Relaxed structures from a DFT study of randomly placed Os vacancies in OsSi (Pm-3m); 6.1 per 100 lattice sites, or 12% of the Os sites

They can include metastable forms, forms that only their symmetry keeps from distorting, and reference structures, such as a clean host or a free molecule. Many lattices were held, and may come from another functional. Learned potentials proposed many of the starting structures, and made any amorphous part.

A periodic cell (93 Os and 106 Si atoms), relaxed in PBEsol with the lattice free:
199
Lattice="-0.0377 -11.6878 5.8471 2.9061 -5.8174 -11.6603 14.616 2.9623 2.9098" pbc="T T T"
Si 4.244 -7.362 -10.274
Os 2.892 -8.748 -8.781
Os 5.806 -8.725 -8.751
Os 8.728 -5.773 -8.753
Os 11.659 -5.801 -8.778
Os 2.92 -5.818 -8.729
Os 5.82 -5.794 -8.679
Si 16.066 -4.316 -7.426
Si 13.241 -4.225 -7.397
Si 4.335 -13.246 -7.268
Si 4.359 -10.223 -7.328
Si 7.256 -10.2 -7.328
Si 10.21 -10.186 -7.258
Si 10.162 -7.259 -7.306
Si 13.112 -7.267 -7.265
Si 4.343 -4.37 -7.293
Si 7.286 -4.361 -7.274
Si 10.227 -4.339 -7.294
Si 4.449 -7.213 -7.213
Si 7.209 -7.224 -7.222
Os 5.813 -11.739 -5.902
Os 14.611 -2.881 -5.876
Os 2.889 -17.471 -5.802
Os 2.872 -14.564 -5.786
Os 2.899 -11.654 -5.823
Os 8.733 -11.655 -5.819
Os 11.684 -11.649 -5.808
Os 5.823 -8.778 -5.817
Os 2.901 -8.744 -5.816
Os 8.729 -8.714 -5.833
Os 11.647 -8.717 -5.837
Os 14.585 -8.716 -5.819
Os 2.93 -5.833 -5.793
Os 8.663 -5.782 -5.823
Os 11.625 -5.786 -5.843
Os 14.568 -5.795 -5.837
Os 2.972 -2.94 -5.816
Os 8.721 -2.876 -5.785
Os 11.66 -2.866 -5.842
Si 7.191 -15.941 -4.458
Si 16.156 -10.263 -4.465
Si 7.173 -7.196 -4.465
Si 4.379 -15.963 -4.376
Si 4.416 -13.185 -4.436
Si 4.345 -10.215 -4.358
Si 13.123 -10.169 -4.394
Si 10.206 -7.263 -4.393
Si 13.129 -7.256 -4.374
Si 16.033 -7.262 -4.373
Si 4.436 -7.224 -4.429
Si 13.112 -4.345 -4.404
Si 16.072 -4.337 -4.396
Si 10.238 -1.422 -4.392
Si 13.138 -1.398 -4.408
Si 16.079 -1.39 -4.409
Si 13.197 -13.203 -4.28
Si 7.305 -13.07 -4.346
Si 10.126 -13.018 -4.297
Si 7.379 -10.289 -4.283
Si 10.105 -10.275 -4.294
Si 1.449 -4.358 -4.32
Si 4.35 -4.357 -4.34
Si 10.161 -4.267 -4.303
Si 7.484 -4.199 -4.179
Os 5.815 -5.802 -2.973
Os 2.867 -14.577 -2.881
Os 5.806 -14.577 -2.851
Os 11.663 -14.559 -2.898
Os 8.718 -14.547 -2.874
Os 2.933 -11.667 -2.897
Os 5.845 -11.657 -2.937
Os 11.608 -11.631 -2.901
Os 14.555 -11.643 -2.905
Os 5.81 -8.732 -2.905
Os 8.731 -8.742 -2.919
Os 11.664 -8.716 -2.922
Os 14.598 -8.726 -2.89
Os 8.752 -5.806 -2.905
Os 11.679 -5.791 -2.924
Os 14.598 -5.782 -2.929
Os 2.91 -2.902 -2.906
Os 5.842 -2.906 -2.938
Os 11.627 -2.867 -2.914
Os 14.591 -2.857 -2.939
Os 2.887 -8.731 -2.838
Os 2.884 -5.817 -2.823
Si 13.183 -13.162 -1.517
Si 15.933 -13.187 -1.524
Si 7.336 -13.006 -1.537
Si 10.136 -13.012 -1.505
Si 7.335 -10.261 -1.525
Si 10.117 -10.249 -1.497
Si 4.389 -7.279 -1.469
Si 7.287 -7.286 -1.458
Si 13.117 -7.266 -1.458
Si 7.341 -4.3 -1.497
Si 10.161 -4.299 -1.502
Si 13.135 -4.34 -1.45
Si 4.366 -1.401 -1.47
Si 7.29 -1.429 -1.473
Si 10.235 -1.411 -1.458
Si 4.375 -13.168 -1.398
Si 13.107 -10.18 -1.43
Si 16.059 -10.155 -1.419
Si 4.251 -10.113 -1.353
Si 1.445 -7.279 -1.44
Si 10.215 -7.288 -1.427
Si 16.073 -7.251 -1.446
Si 16.04 -4.334 -1.448
Si 1.387 -1.515 -1.39
Si 13.131 -1.406 -1.422
Si 1.432 -10.22 -1.324
Si 4.243 -4.447 -1.343
Si 1.421 -4.338 -1.315
Os 8.747 -2.892 -0.052
Os 8.751 0.022 -0.087
Os 2.873 -11.674 0.032
Os 5.787 -11.678 -0.017
Os 11.666 -11.641 0.016
Os 14.578 -11.629 0.024
Os 5.83 -8.755 0.014
Os 8.74 -8.751 0.017
Os 11.654 -8.74 0.01
Os 5.782 -5.831 -0.019
Os 8.709 -5.821 0.019
Os 11.654 -5.81 -0.007
Os 14.585 -5.794 -0.015
Os 2.919 -2.85 0.011
Os 5.824 -2.902 -0.018
Os 11.673 -2.885 0.003
Os 14.593 -2.872 -0.006
Os 5.845 0.019 -0.011
Os 11.687 0.036 -0.012
Os 2.926 0.112 0.005
Os 8.705 -11.661 0.066
Os 14.603 -8.7 0.057
Os 14.603 0.055 0.072
Si 6.999 -13.308 1.238
Si 1.467 -4.389 1.334
Si 4.346 -13.173 1.44
Si 1.363 -13.024 1.429
Si 1.341 -10.209 1.391
Si 10.213 -7.259 1.447
Si 4.255 -4.465 1.367
Si 13.097 -4.331 1.432
Si 7.273 -1.434 1.446
Si 10.238 -1.425 1.433
Si 7.33 1.469 1.436
Si 4.39 -10.157 1.49
Si 10.176 -10.235 1.505
Si 13.201 -10.105 1.55
Si 7.236 -7.365 1.541
Si 7.262 -4.366 1.461
Si 10.213 -4.364 1.469
Si 4.376 -1.415 1.473
Si 10.329 1.587 1.522
Si 7.245 -10.161 1.596
Si 15.966 -10.077 1.563
Si 1.261 -7.46 1.616
Si 4.536 -7.441 1.612
Si 13.209 -7.359 1.569
Si 13.249 -1.317 1.56
Si 13.14 1.512 1.591
Os 2.882 -8.759 2.827
Os 2.884 -5.86 2.789
Os 2.906 -11.667 2.945
Os 5.844 -11.667 2.908
Os 11.615 -11.655 2.926
Os 8.774 -8.728 2.931
Os -0.016 -5.892 2.929
Os 5.809 -5.872 2.924
Os 8.739 -5.813 2.93
Os 11.66 -5.818 2.912
Os 14.571 -5.749 2.875
Os 5.806 -2.918 2.907
Os 8.742 -2.899 2.891
Os 11.676 -2.898 2.933
Os 14.612 -2.882 2.913
Os 11.668 0.021 2.916
Os 14.585 -11.625 2.956
Os 11.71 -8.727 2.954
Si 7.256 -10.175 4.262
Si 13.216 -10.083 4.335
Si 7.208 -7.381 4.307
Si 13.256 -1.322 4.272
Si 10.135 -10.262 4.358
Si 1.433 -10.092 4.35
Si 4.369 -10.117 4.359
Si 4.344 -7.447 4.375
Si 10.215 -7.271 4.419
Si 13.28 -7.251 4.387
Si 10.224 -4.366 4.369
Si 13.179 -4.427 4.468
Os 5.835 -8.759 5.84
Os 11.73 -5.837 5.831
Os 11.688 -8.758 5.886
Os 8.739 -8.739 5.858
Os 14.621 -8.687 5.855
Si 13.105 -7.297 7.308

A periodic cell (93 Os and 106 Si atoms), relaxed in PBEsol with the lattice free:
199
Lattice="-2.9248 5.8516 -11.7006 2.9167 -11.6722 -5.8328 -14.5683 -2.911 -0.0066" pbc="T T T"
Si -4.374 -7.291 -16.101
Si -7.325 -4.382 -16.062
Si -4.377 -4.364 -16.098
Si -7.412 -7.416 -15.975
Si -13.183 -7.339 -16.046
Si -10.125 -7.349 -16.038
Si -1.348 -4.478 -15.998
Os -11.633 -8.75 -14.694
Os -14.589 -5.856 -14.616
Os -8.765 -5.874 -14.619
Os -11.682 -5.812 -14.638
Os -5.83 -5.775 -14.646
Os -2.896 -5.818 -14.623
Os -14.566 -2.893 -14.621
Os -8.761 -2.911 -14.611
Os -2.999 -2.901 -14.635
Si -13.107 -7.414 -13.152
Si -7.399 -7.359 -13.224
Si -1.356 -7.192 -13.249
Si -1.384 -4.442 -13.228
Si -13.038 -4.267 -13.249
Si -10.284 -4.291 -13.223
Si -7.252 -4.309 -13.188
Si -4.454 -4.292 -13.222
Si -4.465 -1.506 -13.239
Si -13.034 -1.35 -13.233
Si -10.287 -1.354 -13.211
Si -7.344 -1.413 -13.219
Si -15.925 -1.344 -13.229
Si -7.365 1.413 -13.209
Si -13.081 -10.1 -13.131
Si -10.235 -10.067 -13.133
Si -10.225 -7.415 -13.128
Si -4.375 -7.284 -13.141
Si -1.472 -1.456 -13.13
Si -10.262 1.342 -13.061
Si -4.374 1.47 -13.139
Os -14.564 2.948 -11.756
Os -11.656 2.927 -11.751
Os -0.007 -8.764 -11.679
Os -5.833 -8.747 -11.67
Os -2.913 -8.749 -11.692
Os -11.662 -5.884 -11.727
Os -14.554 -5.821 -11.722
Os -8.758 -5.818 -11.737
Os -5.851 -5.832 -11.725
Os -2.932 -5.825 -11.704
Os -0.019 -5.839 -11.67
Os -14.576 -2.889 -11.705
Os -11.67 -2.872 -11.743
Os -8.759 -2.893 -11.706
Os -5.842 -2.898 -11.719
Os -2.912 -2.922 -11.711
Os -14.54 0.033 -11.698
Os -8.781 0.018 -11.677
Os -5.858 0.011 -11.698
Os -2.933 0.007 -11.713
Os -5.836 2.94 -11.699
Os -2.9 2.925 -11.701
Os -8.758 2.954 -11.705
Os -8.725 -8.768 -11.642
Si -13.041 -10.128 -10.311
Si -10.279 -10.138 -10.303
Si -13.034 -7.377 -10.319
Si -10.278 -7.356 -10.331
Si -13.133 -4.374 -10.258
Si -10.195 -4.369 -10.262
Si -7.327 -4.386 -10.263
Si -4.37 -4.396 -10.25
Si -1.448 -1.458 -10.257
Si -13.052 -1.352 -10.321
Si -10.295 -1.356 -10.319
Si -4.35 -1.434 -10.254
Si -12.989 1.45 -10.265
Si -7.248 -10.231 -10.194
Si -4.366 -10.202 -10.233
Si -7.278 -7.272 -10.238
Si -4.384 -7.279 -10.246
Si -1.465 -7.291 -10.221
Si -1.469 -4.347 -10.229
Si -16.024 -1.462 -10.24
Si -7.316 -1.449 -10.223
Si -16.111 1.549 -10.178
Si -10.328 1.462 -10.237
Si -7.289 1.475 -10.24
Si -4.382 1.484 -10.246
Si -4.302 4.467 -10.185
Os -11.613 -11.673 -8.766
Os -11.631 -8.753 -8.795
Os -2.909 -8.756 -8.772
Os 0.023 -8.752 -8.765
Os -8.754 -5.857 -8.804
Os -5.832 -5.879 -8.779
Os -14.562 -5.842 -8.788
Os -11.657 -5.831 -8.767
Os -2.938 -5.822 -8.752
Os -14.563 -2.913 -8.774
Os -11.66 -2.903 -8.799
Os -8.758 -2.914 -8.785
Os -5.834 -2.932 -8.773
Os -2.923 -2.905 -8.763
Os -14.579 0.009 -8.785
Os -5.826 0.002 -8.769
Os -2.923 0.019 -8.765
Os -8.794 2.937 -8.778
Os -5.86 2.929 -8.774
Os -2.924 2.97 -8.771
Os -5.797 -8.866 -8.728
Os -8.699 -8.804 -8.711
Os -0.019 -5.848 -8.743
Os -11.674 0.027 -8.718
Os -8.74 0.005 -8.74
Si -10.127 -10.295 -7.359
Si -10.297 1.561 -7.402
Si -10.146 -13.081 -7.343
Si -1.548 -10.232 -7.32
Si 1.453 -10.206 -7.292
Si -13.122 -7.3 -7.315
Si -10.18 -7.29 -7.304
Si -7.278 -7.294 -7.305
Si 1.458 -7.293 -7.295
Si -13.108 -4.367 -7.318
Si -10.196 -4.379 -7.335
Si -1.476 -4.396 -7.299
Si -7.248 -4.314 -7.265
Si -7.233 -1.524 -7.266
Si -13.127 -1.447 -7.311
Si -10.187 -1.449 -7.305
Si -1.455 -1.448 -7.318
Si -7.297 1.465 -7.318
Si -4.366 1.474 -7.304
Si -1.453 1.466 -7.304
Si -7.257 -10.196 -7.246
Si -4.279 -7.354 -7.218
Si -1.514 -7.363 -7.22
Si -4.463 -4.305 -7.224
Si -4.468 -1.546 -7.213
Si -4.191 -10 -7.106
Os -8.732 -11.67 -5.886
Os -5.845 -11.648 -5.851
Os -2.945 -11.641 -5.858
Os -11.611 -8.758 -5.868
Os -8.751 -5.822 -5.876
Os -5.834 -5.835 -5.857
Os -11.62 -2.915 -5.865
Os -14.557 0.069 -5.871
Os -11.657 -11.666 -5.84
Os -0.014 -11.666 -5.843
Os -0.06 -8.766 -5.838
Os -8.701 -8.72 -5.755
Os -5.744 -8.729 -5.792
Os -2.904 -5.885 -5.822
Os -11.665 -5.843 -5.817
Os 0.029 -5.826 -5.821
Os -14.533 -2.886 -5.827
Os -8.702 -2.918 -5.842
Os -2.986 -2.932 -5.818
Os -0.035 -2.908 -5.849
Os -11.638 -0.002 -5.76
Os -8.74 0.025 -5.804
Os -5.838 -0.006 -5.816
Os -2.914 -0.014 -5.844
Si -7.14 -1.614 -4.553
Si -7.148 -4.309 -4.475
Si -1.463 -7.289 -4.388
Si 1.464 -7.308 -4.394
Si -10.275 -4.41 -4.371
Si -1.446 -4.382 -4.371
Si -4.511 -4.313 -4.408
Si -4.479 -1.482 -4.365
Si -1.468 -1.451 -4.375
Si -10.18 -1.414 -4.409
Si -1.473 1.468 -4.399
Si -7.381 -10.153 -4.287
Si -10.112 -10.124 -4.311
Si -13.027 -7.23 -4.323
Si -13.045 -4.439 -4.318
Si -13.049 -1.402 -4.323
Si -4.421 1.392 -4.32
Si -10.17 -7.263 -4.247
Si -7.343 -7.271 -4.236
Si -4.622 -7.05 -4.18
Os -8.698 -5.631 -3.017
Os -2.951 -5.851 -2.934
Os -0.001 -5.841 -2.914
Os -14.585 -2.917 -2.923
Os -11.629 -2.918 -2.945
Os -5.868 -2.93 -2.866
Os -2.902 -2.934 -2.905
Os 0.04 -2.922 -2.925
Os -8.727 -2.646 -2.947
Os -2.981 -0.014 -2.924
Si -13.009 -4.44 -1.532
Si -10.21 -1.433 -1.453
Si -4.435 -1.395 -1.506
Si -10.126 -4.493 -1.382
Si -1.464 -1.474 -1.448
Si -7.291 -1.39 -1.438
Os -14.552 -2.921 -0.013

A periodic cell (93 Os and 106 Si atoms), relaxed in PBEsol with the lattice free:
199
Lattice="-0.02 -5.8414 11.6503 -8.7667 8.7691 5.8436 -11.6737 -8.7704 -2.8968" pbc="T T T"
Si -10.185 -7.38 -1.492
Si -13.261 -7.282 -1.469
Os -8.707 -2.938 -0.087
Os -11.742 -8.767 0.007
Os -14.621 -5.851 0.012
Os -11.679 -5.845 0
Os -8.749 -5.839 -0.006
Os -0.038 -0.009 0.018
Os -5.816 -2.901 0.112
Si -13.195 -7.371 1.381
Si -10.205 -4.412 1.439
Si -10.215 -1.47 1.447
Si -10.233 -7.279 1.455
Si -16.062 -4.354 1.472
Si -13.117 -4.382 1.461
Si -7.254 -4.363 1.514
Si -4.354 -4.38 1.467
Si -13.136 -1.468 1.465
Si -1.484 -1.489 1.477
Si -7.296 -1.439 1.478
Si -4.378 -1.446 1.649
Os -11.689 -8.771 2.93
Os -14.61 -5.855 2.916
Os -11.69 -5.858 2.924
Os -8.756 -5.844 2.922
Os -5.822 -5.85 2.898
Os -17.534 -2.879 2.917
Os -14.585 -2.93 2.94
Os -11.655 -2.931 2.944
Os -8.705 -2.919 2.888
Os -14.571 -0.01 2.942
Os -11.66 -0.002 2.943
Os -8.741 0.008 2.923
Os -8.774 2.939 2.919
Os -5.842 2.872 2.905
Os -8.762 -8.753 2.967
Si -4.363 -1.493 4.175
Si -7.305 -1.452 4.341
Si -18.887 -1.356 4.276
Si -16.149 -1.355 4.304
Si -7.253 1.412 4.309
Si -4.397 1.449 4.337
Si -16.06 1.465 4.266
Si -13.24 1.562 4.284
Si -13.136 -10.251 4.365
Si -10.215 -10.249 4.414
Si -13.14 -7.323 4.369
Si -10.212 -7.327 4.415
Si -16.066 -4.374 4.384
Si -13.137 -4.396 4.393
Si -10.212 -4.398 4.37
Si -7.206 -4.399 4.366
Si -13.134 -1.456 4.409
Si -10.227 -1.456 4.396
Si -1.464 -1.473 4.358
Si -10.227 1.467 4.38
Si -13.215 4.399 4.376
Si -10.227 4.409 4.422
Si -7.315 4.38 4.371
Si -7.188 -7.214 4.46
Si -4.549 -4.58 4.539
Os -5.832 -2.902 5.747
Os -2.942 -2.906 5.725
Os -5.836 -0.014 5.732
Os -2.947 -0.014 5.708
Os -14.63 2.95 5.746
Os -14.599 -8.77 5.795
Os -14.591 -5.847 5.84
Os -8.691 -5.834 5.833
Os -17.545 -2.921 5.847
Os -8.766 -2.918 5.808
Os -17.532 0.004 5.843
Os -8.76 0.001 5.838
Os -11.711 2.915 5.81
Os -8.782 2.916 5.842
Os -5.857 2.933 5.822
Os -8.784 5.843 5.84
Os -11.676 -11.731 5.865
Os -11.683 -8.799 5.857
Os -11.643 -5.856 5.851
Os -14.619 -2.914 5.864
Os -11.69 -2.929 5.877
Os -14.616 0.012 5.855
Os -11.692 0.008 5.871
Os -11.708 5.839 5.911
Os -8.723 -8.766 5.953
Si -7.119 -7.142 7.15
Si -4.401 -7.355 7.225
Si -4.475 -4.474 7.213
Si -7.204 -4.434 7.192
Si -16.077 -7.294 7.298
Si -13.122 -7.301 7.29
Si -16.079 -4.38 7.315
Si -13.147 -4.385 7.322
Si -10.209 -4.397 7.312
Si -18.994 -1.451 7.323
Si -16.065 -1.464 7.327
Si -10.217 -1.451 7.289
Si -7.315 -1.473 7.288
Si -4.381 -1.467 7.264
Si -13.172 -1.444 7.314
Si -16.083 1.467 7.298
Si -13.155 1.454 7.289
Si -10.243 1.49 7.318
Si -7.308 1.462 7.283
Si -4.38 1.459 7.261
Si -7.345 4.392 7.298
Si -13.265 -10.352 7.377
Si -10.188 -10.162 7.363
Si -10.138 -7.396 7.411
Si -1.359 -4.498 7.41
Si -10.297 4.442 7.355
Os -8.88 -11.754 8.737
Os -14.628 -8.776 8.73
Os -8.762 -2.937 8.734
Os -5.848 -2.936 8.716
Os -2.946 -2.944 8.707
Os -5.843 -0.007 8.708
Os -5.846 2.923 8.74
Os -8.81 5.866 8.743
Os -11.799 -11.706 8.763
Os -11.693 -8.757 8.764
Os -8.758 -5.869 8.759
Os -5.841 -5.876 8.785
Os -2.928 -5.864 8.758
Os -17.533 -5.84 8.764
Os -14.599 -5.84 8.767
Os -11.68 -5.822 8.763
Os -20.445 -2.921 8.768
Os -17.529 -2.924 8.78
Os -14.599 -2.918 8.809
Os -11.686 -2.893 8.834
Os -14.617 0.001 8.782
Os -11.706 0.023 8.836
Os -8.777 0.001 8.757
Os -8.782 2.92 8.775
Os -11.701 2.977 8.752
Si -13.258 -10.323 10.124
Si -7.294 -10.229 10.066
Si -10.133 -7.393 10.108
Si -10.305 4.476 10.124
Si -10.215 -10.189 10.156
Si -4.452 -7.376 10.167
Si -16.077 -7.309 10.228
Si -13.148 -7.284 10.225
Si -7.306 -7.295 10.221
Si -16.073 -4.37 10.241
Si -7.303 -4.4 10.22
Si -1.456 -4.428 10.169
Si -16.105 -1.47 10.243
Si -10.202 -1.473 10.214
Si -7.306 -1.453 10.178
Si -4.324 -1.541 10.249
Si -7.328 1.469 10.216
Si -7.32 4.392 10.216
Si -19.076 -4.453 10.329
Si -13.087 -4.305 10.328
Si -10.276 -4.347 10.271
Si -4.267 -4.309 10.287
Si -13.147 -1.447 10.259
Si -10.33 1.403 10.314
Si -13.132 1.419 10.387
Os -5.822 -2.926 11.638
Os -5.895 0.017 11.641
Os -14.613 -8.751 11.671
Os -11.685 -8.76 11.668
Os -8.77 -5.851 11.672
Os -2.989 -5.908 11.724
Os -17.522 -5.841 11.686
Os -14.618 -5.825 11.685
Os -11.689 -5.815 11.678
Os -17.514 -2.92 11.714
Os -8.773 -2.933 11.666
Os -14.603 -0.038 11.72
Os -8.844 -0.014 11.672
Os -11.724 2.935 11.685
Os -8.802 2.928 11.683
Os -5.849 -5.856 11.769
Os -14.606 -2.89 11.766
Si -10.318 -4.297 13.041
Si -4.244 -4.234 12.951
Si -4.343 -1.498 13.032
Si -19.041 -4.532 13.12
Si -13.134 -4.288 13.107
Si -10.255 -1.453 13.117
Si -7.307 -1.45 13.123
Si -16.166 -7.2 13.218
Si -7.25 -4.472 13.2
Si -10.229 1.498 13.172
Si -7.426 1.577 13.227
Si -16.068 -4.378 13.266
Si -16.057 -1.441 13.342
Si -13.389 -1.45 13.377
Os -11.712 -2.9 14.529
Os -5.86 -0.019 14.549
Os -11.78 -0.026 14.576
Os -8.798 0.037 14.582
Si -10.127 1.588 15.927
Si -7.341 1.59 16.037
